Relaxed structures: amorphous SiO2/HfO2 with an oxide layer of 50% Pr and 50% Sr

Each slab has the added oxide between SiO2 below and HfO2 above. Learned potentials melted, quenched and relaxed it. DFT then relaxed only its middle, for up to 12 steps.

A slab (Hf24O106Pr4Si24Sr4), relaxed in r2SCAN:
162
Lattice="10.5 0 0 0 10.5 0 0 0 29" pbc="T T F"
O 0.076 7.246 5.039
O 2.615 6.814 5.215
O 3.907 4.44 5.619
O 7.717 6.801 5.568
O 5.443 2.107 5.705
O 1.752 9.341 5.681
O 6.523 4.466 5.756
Si 1.427 7.761 5.79
O 3.986 0.092 5.865
O 5.176 6.732 5.857
Si 3.738 6.014 6.047
Si 9.23 7.217 5.968
O 6.92 10.473 6.051
Si 5.208 3.607 6.182
O 9.103 8.836 6.154
Si 6.545 5.991 6.324
Si 5.449 0.635 6.385
Si 2.524 10.424 6.612
O 1.488 1.186 6.838
Si 8.323 10.082 6.822
O 9.348 0.839 7.024
O 9.539 5.99 7.012
O 10.342 3.313 7.052
O 1.266 7.563 7.407
Si 0.108 1.765 7.533
O 3.376 6.123 7.632
O 5.057 3.62 7.799
Si 10.142 4.735 7.833
O 5.37 0.556 8.004
O 6.45 5.825 7.975
O 2.964 9.984 8.131
O 7.96 9.428 8.248
O 1.083 5.178 8.443
Si 2.001 6.512 8.403
Si 5.653 4.68 8.862
Si 4.172 0.146 9.01
O 0.27 1.658 9.154
O 9.28 4.669 9.192
O 8.92 7.306 9.476
O 10.139 9.623 9.465
O 6.81 3.803 9.636
Si 8.699 8.91 9.571
O 3.671 1.461 9.869
O 2.09 7.089 9.894
O 4.626 5.027 10.09
O 4.752 9.563 10.07
Si 0.294 0.372 10.231
Si 9.177 5.929 10.244
O 1.8 10.459 10.596
O 7.833 9.25 10.863
Sr 1.803 4.147 10.951
O 0.084 5.966 11.039
Si 7.426 3.973 11.128
Si 2.771 1.107 11.239
O 8.012 5.495 11.249
Si 1.2 7.171 11.319
O 9.934 0.729 11.534
O 8.536 2.91 11.557
Si 4.546 9.529 11.665
Si 4.837 4.811 11.755
O 1.841 2.142 11.933
O 0.531 8.45 11.876
O 6.175 3.977 12.139
O 3.475 8.436 12.123
O 3.87 0.402 12.223
O 2.184 6.329 12.349
O 4.937 6.317 12.354
Si 7.459 9.552 12.415
Si 8.948 1.617 12.474
O 3.648 4.062 12.455
O 7.607 0.672 12.646
O 5.85 9.274 12.553
Si 3.579 7.023 12.92
O 8.222 8.704 13.49
O 9.528 1.907 13.913
Pr 10.486 9.127 14.145
O 3.569 7.227 14.476
O 5.071 1.531 14.8
Pr 4.328 3.621 14.896
O 10.252 7.092 14.894
Pr 4.227 9.963 14.929
Sr 7.445 1.112 15.45
Sr 7.582 7.1 15.46
O 2.01 9.803 15.583
Sr 0.755 1.647 15.666
O 2.266 4.282 15.831
O 6.046 4.72 15.809
Pr 1.686 6.629 15.849
O 6.16 9.36 15.847
O 9.457 10.181 15.901
O 4.158 0.304 17.534
O 4.235 3.076 17.457
O 7.808 3.052 17.538
O 0.735 8.265 17.532
O 4.062 8.311 17.511
O 0.55 3.036 17.622
O 7.86 5.623 17.639
O 7.775 8.296 17.597
O 0.657 5.561 17.71
O 4.071 5.586 17.672
O 7.607 0.328 17.752
O 0.738 0.371 17.759
Hf 5.988 4.342 17.795
Hf 2.485 4.216 17.926
Hf 2.405 9.544 17.931
Hf 5.934 9.465 17.873
Hf 9.439 9.588 17.866
Hf 9.424 4.249 18.127
Hf 4.234 1.643 19.102
Hf 7.653 1.701 19.214
Hf 4.148 6.933 19.15
Hf 0.683 6.964 19.227
Hf 7.723 6.95 19.183
Hf 0.672 1.69 19.258
O 2.469 2.753 19.328
O 5.941 2.81 19.289
O 5.922 8.024 19.309
O 2.414 8.075 19.411
O 9.478 8.074 19.398
O 5.974 5.531 19.54
O 2.482 0.259 19.623
O 5.87 0.279 19.613
O 9.44 0.304 19.597
O 9.406 2.843 19.562
O 2.407 5.511 19.628
O 9.443 5.54 19.684
O 0.689 1.427 21.316
O 4.179 1.427 21.316
O 7.685 1.422 21.314
O 0.692 6.674 21.297
O 4.175 6.675 21.298
O 7.685 6.668 21.295
O 0.687 4.145 21.509
O 4.187 4.146 21.509
O 7.686 4.14 21.5
O 0.69 9.399 21.499
O 4.185 9.399 21.499
O 7.687 9.395 21.492
Hf 2.437 0.018 21.796
Hf 5.937 0.012 21.791
Hf 9.438 0.012 21.792
Hf 2.437 5.262 21.787
Hf 5.938 5.256 21.783
Hf 9.437 5.256 21.783
Hf 0.687 2.675 22.903
Hf 4.187 2.676 22.902
Hf 7.687 2.673 22.899
Hf 0.689 7.922 22.883
Hf 4.185 7.924 22.884
Hf 7.687 7.921 22.878
O 5.935 6.628 23.249
O 2.436 1.38 23.279
O 5.937 1.377 23.269
O 9.437 1.375 23.271
O 2.437 3.824 23.322
O 5.94 3.822 23.321
O 9.433 3.82 23.32
O 2.435 6.63 23.262
O 9.438 6.625 23.251
O 2.437 9.072 23.315
O 5.939 9.068 23.31
O 9.436 9.065 23.308

A slab (Hf24O106Pr4Si24Sr4), relaxed in r2SCAN:
162
Lattice="10.5 0 0 0 10.5 0 0 0 29" pbc="T T F"
O 3.533 9.895 5.023
O 1.272 0.677 5.112
O 3.287 2.171 5.079
O 3.229 7.18 5.372
O 9.991 2.781 5.466
Si 2.821 0.724 5.626
O 2.45 4.68 5.59
O 9.232 0.253 5.815
O 5.011 3.895 5.767
Si 0.002 1.269 5.873
O 7.404 2.807 5.922
Si 3.462 3.5 5.986
Si 3.416 8.642 6.053
Si 2.376 6.126 6.284
Si 8.826 3.444 6.394
O 0.836 6.633 6.446
O 8.62 5.064 6.493
Si 6.089 3.212 6.77
O 1.993 8.897 6.849
O 7.237 9.408 6.941
O 4.726 8.61 6.987
Si 8.752 9.887 7.115
O 3.221 0.674 7.232
O 6.768 6.92 7.186
O 9.786 8.64 7.287
O 0.48 1.343 7.433
Si 0.744 7.982 7.376
O 5.498 1.942 7.592
O 3.233 3.182 7.585
Si 7.53 5.58 7.608
Si 6.188 8.374 7.604
O 6.457 4.384 7.821
O 3.021 6.167 7.799
O 9.069 2.975 7.936
Si 3.953 1.817 8.134
O 8.807 0.345 8.434
Si 9.789 1.639 8.493
O 1.032 7.461 8.91
O 7.999 5.734 9.163
O 6.088 8.724 9.163
Si 2.523 6.73 9.268
O 4.172 1.792 9.717
O 3.456 7.823 9.873
O 10.323 1.805 9.996
O 2.337 5.488 10.338
O 6.187 4.038 10.482
Si 7.115 5.418 10.549
Si 5.343 2.638 10.749
Si 6.288 8.259 10.692
Sr 2.991 9.848 10.731
O 6.075 6.657 10.77
O 6.37 1.496 11.093
O 7.721 8.771 11.205
O 0.384 9.826 11.168
Si 0.259 0.92 11.34
O 1.832 1.449 11.55
O 8.253 5.532 11.681
O 5.236 9.093 11.67
O 4.189 3.013 11.824
Pr 9.673 7.816 11.938
Si 2.153 5.416 11.961
O 0.781 6.154 12.338
Si 2.778 2.495 12.429
O 1.832 3.841 12.405
Sr 9.82 3.924 12.356
O 9.752 1.433 12.48
Pr 7.491 0.44 12.736
O 3.482 5.786 12.811
Si 4.728 9 13.245
O 3.166 9.336 13.258
O 8.905 9.242 13.651
O 3.091 1.758 13.786
O 5.183 7.501 13.777
O 6.983 2.324 14.089
Si 4.446 6.043 14.084
O 5.637 10.008 14.148
O 5.628 4.951 14.379
O 9.051 4.501 14.587
O 9.481 7.137 14.831
Pr 1.929 0.052 15.055
Hf 7.176 3.921 15.111
Si 9.252 8.757 15.151
Sr 4.908 1.509 15.466
O 3.704 6.296 15.479
Si 9.454 5.716 15.631
O 0.058 9.46 15.715
Sr 5.511 8.18 16.168
O 8.008 9.003 16.219
O 2.545 2.079 16.284
O 3.428 9.544 16.418
O 0.261 5.41 16.466
O 7.996 5.73 16.482
O 6.972 2.842 16.802
Pr 2.367 5.875 17.287
O 9.366 0.697 18.129
O 4.155 7.557 18.131
O 1.541 7.875 18.094
O 1.588 0.398 18.219
O 4.239 0.799 18.157
Hf 2.706 2.143 18.16
O 3.684 3.997 18.172
O 9.42 7.575 18.243
Hf 8.353 9.366 18.216
O 8.905 4.078 18.446
Hf 2.881 9.309 18.355
Hf 7.964 2.22 18.465
Hf 8.09 6.036 18.508
O 6.92 0.253 18.714
O 6.907 7.927 18.693
O 6.279 5.535 19.232
O 1.098 2.579 19.408
O 1.092 5.674 19.508
O 6.365 2.607 19.633
Hf 0.198 0.564 19.726
Hf 4.904 4.108 19.734
Hf 5.227 7.383 19.722
Hf 0.332 7.617 19.721
Hf 5.314 0.783 19.785
Hf 10.396 4.124 19.83
O 1.383 9.345 20.134
O 4.326 9.352 20.077
O 9.296 9.399 20.121
O 9.188 2.245 20.274
O 3.889 2.305 20.26
O 3.978 5.852 20.304
O 9.13 5.904 20.283
O 5.145 0.598 21.883
O 10.397 0.588 21.897
O 5.146 4.095 21.883
O 10.399 4.09 21.899
O 5.147 7.597 21.879
O 10.398 7.592 21.9
O 2.618 0.592 22.078
O 7.87 0.601 22.089
O 2.621 4.095 22.081
O 7.872 4.098 22.088
O 2.618 7.595 22.076
O 7.874 7.6 22.088
Hf 3.738 2.344 22.364
Hf 8.989 2.348 22.384
Hf 3.737 5.847 22.363
Hf 8.989 5.848 22.384
Hf 3.736 9.345 22.361
Hf 8.988 9.35 22.382
Hf 1.156 0.59 23.477
Hf 6.397 0.6 23.471
Hf 1.158 4.091 23.478
Hf 6.399 4.099 23.471
Hf 1.156 7.593 23.478
Hf 6.399 7.599 23.468
O 5.107 2.351 23.839
O 5.106 5.852 23.838
O 5.106 9.349 23.835
O 2.308 2.341 23.896
O 10.366 2.341 23.852
O 7.549 2.351 23.906
O 2.304 5.846 23.896
O 7.546 5.849 23.901
O 10.361 5.84 23.857
O 2.305 9.339 23.896
O 10.361 9.348 23.855
O 7.546 9.351 23.902

A slab (Hf24O106Pr4Si24Sr4), relaxed in r2SCAN:
162
Lattice="10.5 0 0 0 10.5 0 0 0 29" pbc="T T F"
O 6.418 1.572 5.098
O 6.151 4.342 5.124
O 4.098 6.416 5.099
O 1.29 6.825 5.143
O 9.166 7.465 5.243
O 8.534 3.008 5.271
O 7.341 9.453 5.404
O 0.769 2.7 5.67
Si 6.956 3.012 5.667
O 10.021 4.987 5.733
Si 5.498 5.743 5.731
O 6.619 6.899 5.675
O 4.811 10.078 5.663
Si 2.75 7.057 5.838
Si 6.309 0.128 5.857
Si 10.364 6.546 5.873
Si 7.791 7.989 5.958
O 2.642 0.963 6.128
Si 9.867 3.431 6.078
O 2.774 8.665 6.069
Si 3.431 10.082 6.492
Si 2.055 2.389 6.626
O 3.116 3.634 6.646
O 5.06 5.32 7.238
O 2.64 6.227 7.232
O 6.863 2.955 7.3
O 6.517 0.387 7.442
O 10.346 6.828 7.484
Si 3.524 4.917 7.591
O 8.091 8.083 7.565
O 9.66 3.035 7.653
O 3.594 10.123 8.098
O 9.805 0.448 8.247
O 1.585 2.335 8.184
Si 6.589 1.735 8.328
Si 9.029 7.041 8.404
Si 0.006 1.941 8.475
O 8.13 5.674 8.578
O 5.131 1.647 9.055
O 3.412 4.58 9.16
Si 4.313 0.234 9.436
O 7.689 1.496 9.5
Si 9.046 0.656 9.736
O 9.695 7.671 9.768
O 5.32 9.476 9.795
O 5.906 4.853 9.996
Si 7.271 5.725 10.002
O 10.22 1.815 10.09
O 4.274 6.919 10.162
Si 4.364 5.3 10.312
O 6.827 7.292 10.266
O 3.344 0.653 10.631
Si 5.39 8.056 10.601
O 8.83 9.897 10.722
Sr 2.111 2.916 10.81
O 0.329 4.374 10.982
Si 9.755 8.547 11.122
O 8.227 5.202 11.155
O 3.812 4.657 11.66
O 0.556 9.222 11.836
Si 9.53 4.489 11.853
O 5.258 8.431 12.139
O 9.11 7.651 12.313
O 8.883 3.117 12.429
O 10.409 1.112 12.839
Sr 3.903 10.379 12.898
O 9.811 5.322 13.237
Sr 7.257 9.168 13.227
Si 0.354 10.086 13.287
O 7.639 1.115 13.416
Si 9.08 1.882 13.415
Si 9.466 6.8 13.73
O 4.771 2.116 13.918
Pr 4.509 4.532 13.871
O 1.773 10.172 14.049
O 9.576 9.561 14.096
O 8.069 6.952 14.563
O 0.105 7.227 14.784
O 5.414 9.67 14.815
Hf 6.402 1.84 14.973
O 9.335 2.324 14.989
O 5.334 6.389 15.14
O 6.547 3.862 15.162
O 2.844 4.614 15.357
O 2.995 7.956 15.837
Hf 4.996 8.211 16.005
Hf 7.058 5.756 16.104
O 7.897 0.499 16.154
Pr 1.54 6.253 16.302
Pr 9.025 8.709 16.271
Si 9.253 1.383 16.353
Pr 2.122 10.05 16.417
O 10.487 0.364 16.514
O 5.488 1.558 16.689
O 6.766 7.71 16.857
Sr 4.163 3.615 17.077
O 8.82 5.851 17.218
O 0.681 8.45 17.454
O 9.229 2.299 17.695
O 6.131 4.928 17.716
O 4.142 9.393 17.738
O 3.481 1.669 18.218
O 3.558 5.644 18.443
Hf 5.418 0.68 18.45
O 0.665 5.622 18.594
O 8.855 9.088 18.602
Hf 9.225 5.603 19.122
O 6.88 1.677 19.306
Hf 0.309 8.951 19.328
O 6.149 9.458 19.258
Hf 5.453 5.533 19.439
O 1.865 10.291 19.355
Hf 8.761 1.951 19.587
O 7.309 6.502 19.616
Hf 3.588 8.912 19.653
Hf 2.202 5.491 19.83
O 1.974 7.682 19.81
Hf 2.547 1.673 19.89
O 1.87 3.515 19.87
Hf 7.613 8.444 19.916
O 9.366 3.814 20.091
O 4.249 0.348 20.247
O 9.87 0.342 20.21
O 4.753 3.902 20.236
O 4.673 7.292 20.241
O 9.746 7.332 20.219
O 3.231 2.027 21.842
O 8.481 2.027 21.845
O 3.231 5.529 21.843
O 8.481 5.528 21.845
O 3.232 9.027 21.842
O 8.481 9.025 21.844
O 0.508 2.024 22.045
O 5.76 2.026 22.04
O 0.509 5.524 22.043
O 5.76 5.525 22.039
O 0.51 9.025 22.042
O 5.759 9.027 22.039
Hf 4.649 0.277 22.327
Hf 9.898 0.272 22.329
Hf 4.648 3.777 22.326
Hf 9.897 3.773 22.331
Hf 4.647 7.276 22.325
Hf 9.897 7.274 22.33
Hf 1.984 2.024 23.43
Hf 7.234 2.025 23.43
Hf 1.985 5.523 23.43
Hf 7.234 5.525 23.43
Hf 1.986 9.023 23.429
Hf 7.233 9.025 23.429
O 3.281 0.276 23.799
O 8.53 0.275 23.802
O 3.28 3.776 23.798
O 8.53 3.777 23.803
O 3.281 7.276 23.801
O 8.53 7.276 23.804
O 0.84 0.273 23.855
O 6.088 0.277 23.852
O 0.839 3.774 23.858
O 6.089 3.777 23.853
O 0.841 7.274 23.855
O 6.089 7.276 23.851

A slab (Hf24O106Pr4Si24Sr4), relaxed in r2SCAN:
162
Lattice="10.5 0 0 0 10.5 0 0 0 29" pbc="T T F"
O 2.559 4.74 5.085
O 4.433 6.752 5.098
O 5.259 4.156 5.154
O 10.474 4.151 5.421
Si 4.066 5.213 5.532
O 2.59 8.597 5.531
O 5.955 1.586 5.639
O 5.133 9.379 5.594
O 7.864 3.404 5.832
O 10.284 9.016 5.809
Si 4.122 8.143 5.937
Si 6.244 3.152 6.019
Si 1.242 4.993 6.036
O 0.971 6.608 6.067
O 7.634 10.082 6.096
Si 1.165 8.214 6.239
Si 6.064 0.06 6.253
Si 9.262 3.897 6.496
Si 8.955 9.348 6.735
O 3.843 5.244 7.131
O 9.126 5.378 7.138
O 8.441 7.936 7.309
O 4.256 7.725 7.536
O 5.896 3.523 7.564
O 1.379 4.453 7.588
O 9.848 2.943 7.711
O 5.434 0.229 7.752
O 1.408 8.662 7.772
O 6.817 6.023 7.912
O 9.446 10.3 7.949
Si 8.358 6.497 7.988
Si 3.867 6.323 8.325
Si 6.134 4.733 8.626
Si 0.545 3.571 8.685
O 2.62 6.82 9.239
Si 2.031 8.344 9.19
Si 5.922 0.217 9.288
O 1.463 2.503 9.348
O 4.873 5.521 9.335
O 3.17 9.469 9.352
Si 9.051 0.055 9.532
O 7.45 0.532 9.482
O 8.733 6.523 9.547
O 7.098 4.021 9.702
O 0.097 4.718 9.824
O 4.693 0.995 10.113
O 5.58 9.312 10.247
O 1.03 8.626 10.381
O 9.744 1.051 10.537
O 8.96 9.133 10.479
Si 4.086 10.004 10.518
Si 9.635 5.707 10.635
Sr 2.379 2.158 11.318
Si 7.353 3.962 11.309
Si 10.274 8.565 11.385
O 8.73 4.79 11.617
O 10.095 6.936 11.611
O 3.204 10.093 11.848
O 6.201 4.995 11.867
O 7.34 2.563 12.007
O 3.64 3.977 11.984
Sr 6.599 7.53 12.078
Pr 8.413 0.597 12.54
Si 4.834 4.638 12.722
O 10.405 9.469 12.688
O 4.715 6.2 13.334
O 4.981 8.996 13.317
Si 3.401 9.338 13.32
O 2.647 7.873 13.426
O 7.833 8.849 13.82
O 5.397 3.835 14.022
O 9.508 1.529 14.181
Si 3.449 6.739 14.285
O 5.8 1.156 14.417
O 8.255 6.196 14.41
O 2.815 10.306 14.438
O 2.635 5.383 14.535
Si 8.465 7.742 14.882
Si 5.488 2.571 15.07
Pr 9.204 3.763 15.123
Pr 0.547 10.422 15.067
Pr 5.753 9.615 15.447
O 9.923 8.145 15.534
Sr 6.153 5.604 15.638
O 4.165 7.341 15.628
O 0.679 2.785 15.781
O 4.055 2.755 15.916
O 6.904 3.031 15.857
Hf 2.053 4.245 16.055
O 7.365 7.925 16.112
O 0.402 5.372 16.264
O 1.101 0.489 17.197
Hf 0.064 7.104 17.313
O 1.872 7.939 17.449
O 9.017 3.43 17.51
O 2.845 5.419 17.517
O 5.554 0.921 17.562
O 8.764 0.915 17.575
O 8.684 6.111 17.64
O 5.491 8.739 17.606
Hf 0.172 2.108 17.903
O 2.084 3.043 17.882
O 5.534 3.541 17.885
O 5.651 6.253 17.85
Hf 3.805 7.374 17.907
Hf 7.251 2.36 17.957
Hf 3.982 2.322 18.084
Hf 7.299 7.594 18.195
O 9.411 8.599 18.345
Sr 1.677 9.694 19.147
Hf 9.078 4.858 19.213
Hf 5.334 10.091 19.225
Hf 2.077 4.716 19.32
O 0.352 6.239 19.347
O 3.814 8.8 19.341
Hf 8.79 10.304 19.265
O 0.244 3.676 19.408
Hf 5.538 4.906 19.363
O 7.366 3.773 19.459
O 7.138 9.082 19.531
O 3.813 0.998 19.6
O 3.816 3.682 19.646
O 10.496 0.962 19.662
O 7.18 1.119 19.679
O 3.721 6.235 19.714
O 7.272 6.298 19.795
O 1.974 5.148 21.384
O 5.476 5.148 21.385
O 8.977 5.148 21.383
O 1.976 10.397 21.386
O 5.474 10.398 21.386
O 8.978 10.397 21.387
O 1.976 2.423 21.578
O 5.476 2.423 21.58
O 8.973 2.423 21.578
O 1.975 7.675 21.576
O 5.476 7.674 21.579
O 8.975 7.674 21.578
Hf 0.224 1.308 21.868
Hf 3.725 1.308 21.869
Hf 7.224 1.309 21.869
Hf 0.224 6.558 21.867
Hf 3.725 6.559 21.867
Hf 7.225 6.559 21.867
Hf 1.976 3.894 22.967
Hf 5.476 3.895 22.968
Hf 8.975 3.895 22.968
Hf 1.976 9.144 22.968
Hf 5.476 9.145 22.97
Hf 8.977 9.144 22.97
O 0.224 5.189 23.341
O 3.724 5.189 23.341
O 7.227 5.188 23.341
O 0.226 10.439 23.343
O 3.725 10.438 23.344
O 7.225 10.437 23.343
O 0.225 2.747 23.391
O 3.725 2.747 23.394
O 7.225 2.746 23.396
O 0.226 7.996 23.392
O 3.724 7.997 23.393
O 7.226 7.996 23.395

A slab (Hf24O106Pr4Si24Sr4), relaxed in r2SCAN:
162
Lattice="10.5 0 0 0 10.5 0 0 0 29" pbc="T T F"
O 8.712 0.802 5.128
O 0.924 1.578 5.242
O 3.571 0.845 5.295
O 3.072 6.178 5.283
O 9.361 3.34 5.37
O 2.744 3.464 5.383
O 6.132 10.405 5.526
O 8.337 8.736 5.569
Si 9.87 1.815 5.707
O 0.664 5.128 5.691
Si 2.43 1.911 5.811
O 8.807 6.131 5.779
O 4.128 8.732 5.753
Si 2.249 4.91 5.932
Si 7.721 10.218 5.871
Si 9.651 4.77 6.113
Si 4.583 10.281 6.052
Si 3.612 7.319 6.34
Si 8.448 7.494 6.609
O 4.711 6.505 7.218
O 9.931 1.533 7.311
O 7.008 7.413 7.303
O 2.352 7.602 7.349
O 2.51 1.845 7.439
O 7.852 10.403 7.484
O 2.392 4.998 7.557
O 4.439 0.126 7.655
O 9.295 4.494 7.686
O 9.434 7.773 7.887
O 7.606 2.42 7.98
O 6.715 4.896 8.068
Si 6.062 6.389 8.078
Si 8.604 1.15 8.164
Si 7.96 3.932 8.438
Si 2.115 6.365 8.388
Si 3.667 1.329 8.457
O 4.771 2.489 8.833
O 0.668 6.377 9.125
Si 9.826 7.292 9.394
O 2.88 0.489 9.57
O 5.688 6.883 9.575
O 9.223 0.97 9.659
O 3.094 6.496 9.692
O 8.424 3.732 9.943
O 8.595 6.494 10.099
O 10.191 8.496 10.414
Si 4.917 2.331 10.527
Si 4.365 7.187 10.454
O 4.155 8.814 10.649
O 5.131 0.721 10.819
Si 3.73 10.346 10.784
Si 9.979 1.384 11.056
O 0.921 2.203 11.091
O 6.189 3.101 11.136
O 3.512 2.746 11.278
Si 7.818 3.33 11.383
Si 8.432 6.264 11.755
O 10.378 0.094 11.89
O 8.789 2.152 11.899
O 4.377 6.632 11.934
O 2.84 0.318 12.03
Si 10.305 8.967 11.992
Si 2.261 1.88 12.055
O 7.885 4.732 12.118
Sr 1.933 5.684 12.135
O 9.942 6.228 12.317
O 7.169 7.019 12.408
O 1.31 8.49 12.485
O 9.17 8.745 13.083
Pr 5.699 5.031 13.327
Sr 5.486 8.514 13.306
O 1.985 2.13 13.588
O 3.497 4.599 13.657
O 6.998 3.115 13.94
Si 1.835 8.441 14.067
O 1.872 6.857 14.318
O 3.209 9.248 14.346
Sr 9.765 6.723 14.665
O 5.242 6.799 15.009
O 0.693 9.154 15.028
Sr 8.827 10.242 14.977
O 7.603 5.577 15.157
Pr 2.004 0.63 15.379
Pr 2.896 5.246 15.635
O 7.201 8.344 15.576
Si 6.714 6.796 15.743
Hf 7.119 3.38 15.798
O 0.543 4.972 15.888
O 10.364 1.361 15.96
O 6.251 1.603 16.182
O 5.425 4.335 16.169
O 3.646 0.09 17.338
O 8.631 3.685 17.373
O 6.512 6.534 17.383
O 3.557 3.307 17.636
O 9.232 6.869 17.6
O 1.26 6.96 17.595
Pr 5.163 8.65 17.562
Hf 4.972 1.644 17.709
Hf -0.001 5.09 17.715
O 3.892 6.524 17.666
O 9.041 10.068 17.665
O 1.129 10.226 17.667
Hf 10.347 1.353 17.915
O 0.736 3.164 17.954
Hf 5.187 4.944 18.147
Hf 0.048 8.504 18.103
O 6.154 0.223 18.489
O 6.131 3.06 18.55
Hf 7.899 6.779 19.148
Hf 2.572 6.797 19.212
O 6.75 8.395 19.228
Hf 2.571 10.317 19.228
Hf 2.342 3.226 19.267
Hf 7.917 3.499 19.262
O 1.43 5.099 19.278
Hf 7.822 10.115 19.266
O 1.298 1.399 19.526
O 8.856 1.577 19.504
O 6.691 5.206 19.503
O 1.397 8.553 19.575
O 3.902 8.598 19.57
O 3.88 1.516 19.653
O 3.899 4.981 19.74
O 9.23 5.056 19.655
O 9.241 8.482 19.72
O 2.77 3.277 21.348
O 8.024 3.295 21.347
O 8.027 6.794 21.346
O 2.775 6.766 21.353
O 2.769 10.289 21.357
O 8.022 10.284 21.355
O 0.047 3.288 21.549
O 5.299 3.286 21.535
O 0.054 6.789 21.546
O 5.3 6.782 21.537
O 0.048 10.285 21.561
O 5.294 10.287 21.551
Hf 4.178 1.537 21.837
Hf 9.435 1.538 21.84
Hf 4.179 5.032 21.831
Hf 9.434 5.04 21.832
Hf 4.186 8.531 21.835
Hf 9.435 8.535 21.844
Hf 1.519 3.284 22.936
Hf 6.763 3.29 22.927
Hf 1.518 6.78 22.938
Hf 6.768 6.785 22.927
Hf 1.519 10.284 22.945
Hf 6.766 10.287 22.935
O 2.809 1.537 23.313
O 8.055 1.544 23.301
O 2.808 5.023 23.307
O 8.055 5.045 23.298
O 2.81 8.527 23.301
O 8.058 8.537 23.311
O 0.368 1.538 23.37
O 5.616 1.543 23.36
O 0.365 5.038 23.365
O 5.614 5.037 23.357
O 0.37 8.53 23.375
O 5.619 8.533 23.359

A slab (Hf24O106Pr4Si24Sr4), relaxed in r2SCAN:
162
Lattice="10.5 0 0 0 10.5 0 0 0 29" pbc="T T F"
O 4.519 5.859 5.076
O 6.736 7.377 5.215
O 4.384 8.617 5.178
O 4.951 3.143 5.41
O 5.227 0.574 5.612
O 8.844 5.83 5.553
Si 5.155 7.275 5.599
O 8.979 3.137 5.752
O 2.621 10.382 5.865
O 0.638 4.596 6.009
Si 4.517 4.554 6.067
Si 8.043 7.101 6.15
Si 4.161 9.939 6.084
O 9.036 8.365 6.212
O 8.569 0.456 6.258
O 1.422 2.11 6.32
Si 9.541 4.578 6.269
Si 5.426 1.963 6.427
Si 8.461 1.982 6.774
O 3.075 4.313 6.76
Si 1.598 0.597 6.9
Si 1.624 3.633 6.874
O 6.899 2.22 6.993
Si 9.264 9.726 7.048
O 0.322 10.137 7.093
O 5.689 4.797 7.174
O 5.017 7.252 7.225
O 7.51 6.721 7.647
O 4.37 9.854 7.724
O 4.508 1.939 7.781
O 9.303 4.631 7.902
Si 6.006 6.187 7.946
O 9.339 2.092 8.155
O 2.257 0.732 8.379
O 1.1 3.578 8.427
O 8.564 9.489 8.515
Si 3.866 0.668 8.565
Si 10.008 3.449 8.787
O 5.802 5.88 9.489
O 4.486 0.514 9.992
Si 8.649 9.275 10.165
O 9.571 3.666 10.31
O 9.681 8.06 10.478
O 7.13 8.934 10.638
O 3.499 5.363 10.694
Sr 6.903 3.29 10.897
Si 4.997 5.962 10.931
O 1.067 6.292 10.962
O 9.154 0.033 11.101
O 4.94 7.564 11.266
O 1.423 3.761 11.507
Si 0.365 7.629 11.512
Si 4.405 0.829 11.58
Si 2.172 5.266 11.652
O 1.466 8.809 11.663
O 5.041 2.246 11.838
Si 10.35 3.581 11.785
Si 5.995 8.679 11.772
O 5.883 5.061 11.887
O 2.842 0.637 11.979
O 5.228 10.047 12.222
O 9.652 2.24 12.329
Si 9.529 0.633 12.62
O 9.779 4.74 12.712
Si 1.932 9.988 12.694
O 10.218 7.339 13.005
O 0.543 0.249 13.124
O 2.494 5.543 13.159
O 6.638 8.2 13.177
Si 9.605 5.969 13.748
O 8.527 0.286 13.792
O 8.001 6.119 13.801
Sr 4.634 3.744 13.946
O 2.646 9.514 14.027
Si 6.623 6.88 14.175
O 5.217 6.139 14.283
O 5.826 1.612 14.54
Sr 2.108 7.087 14.995
Pr 4.977 10.078 15.031
O 10.293 5.905 15.18
Sr 8.8 8.809 15.413
O 10.08 2.529 15.636
O 3.263 2.654 15.62
Pr 1.455 1.131 15.69
Pr 7.698 1.841 15.704
O 6.758 7.505 15.66
O 6.364 4.44 16.189
O 3.959 8.008 16.173
O 3.322 5.27 16.29
Hf 5.114 6.305 16.432
O 0.254 9.709 16.394
O 7.023 10.2 16.531
O 3.404 0.025 16.629
Pr 10.254 4.311 17.094
Hf 3.612 3.533 17.3
O 1.738 2.8 17.846
O 8.385 5.579 17.78
O 5.373 2.532 17.897
O 8.431 2.848 17.884
O 1.725 7.817 17.952
Hf 3.489 9.044 17.956
O 5.4 7.688 18.113
O 8.769 8.381 18.06
Hf 6.891 4.253 18.196
O 5.019 5.118 18.16
Hf 0.212 9.285 18.328
Hf 6.842 9.282 18.402
O 4.981 10.18 18.848
O 2.004 10.307 18.889
O 10.148 0.609 18.961
O 0.029 5.66 19.227
O 7.288 0.443 19.423
Hf 8.689 6.743 19.46
Hf 5.363 1.5 19.591
Hf 1.588 1.669 19.552
Hf 8.733 1.846 19.625
O 3.204 5.445 19.739
Hf 4.99 6.47 19.725
Hf 1.686 6.67 19.669
O 6.921 5.613 19.799
O 3.489 2.354 19.94
O 3.494 8.031 20.018
O 10.48 2.846 20.13
O 6.908 2.91 20.072
O 10.482 8.117 20.077
O 7.09 8.155 20.092
O 1.724 1.657 21.742
O 5.216 1.654 21.744
O 8.711 1.654 21.744
O 1.72 6.913 21.718
O 5.214 6.908 21.722
O 8.712 6.909 21.718
O 1.721 4.183 21.927
O 5.216 4.181 21.938
O 8.717 4.18 21.933
O 1.723 9.44 21.916
O 5.225 9.438 21.919
O 8.721 9.438 21.917
Hf 3.468 3.065 22.23
Hf 6.966 3.067 22.231
Hf 10.469 3.068 22.225
Hf 3.472 8.32 22.198
Hf 6.971 8.319 22.2
Hf 10.471 8.323 22.196
Hf 1.724 0.399 23.32
Hf 5.223 0.399 23.323
Hf 8.721 0.398 23.322
Hf 1.72 5.661 23.306
Hf 5.216 5.661 23.314
Hf 8.718 5.661 23.309
O 3.47 1.693 23.704
O 6.965 1.695 23.705
O 10.47 1.694 23.695
O 6.968 4.513 23.748
O 10.47 4.513 23.743
O 3.466 6.953 23.675
O 6.965 6.953 23.676
O 10.468 6.953 23.668
O 3.474 9.749 23.734
O 6.975 9.75 23.739
O 10.473 9.751 23.734
O 3.465 4.511 23.75
